Relaxed crystal structures

TlGaTe2 (I4/mcm), relaxed in r2SCAN+rVV10:
{"group": "I4/mcm", "cell": {"a": 8.48, "c": 6.848}, "sites": [["Tl", "4a", 0, 0, 0.25], ["Ga", "4b", 0, 0.5, 0.25], ["Te", "8h", 0.169, 0.669, 0]]}

TlLuTe2 (R3m), relaxed in r2SCAN+rVV10:
{"group": "R3m", "cell": {"a": 4.323, "c": 24.789}, "sites": [["Tl", "3a", 0, 0, 0.1675], ["Lu", "3a", 0, 0, -0.0005], ["Te", "3a", 0, 0, 0.4027], ["Te", "3a", 0, 0, 0.5969]]}
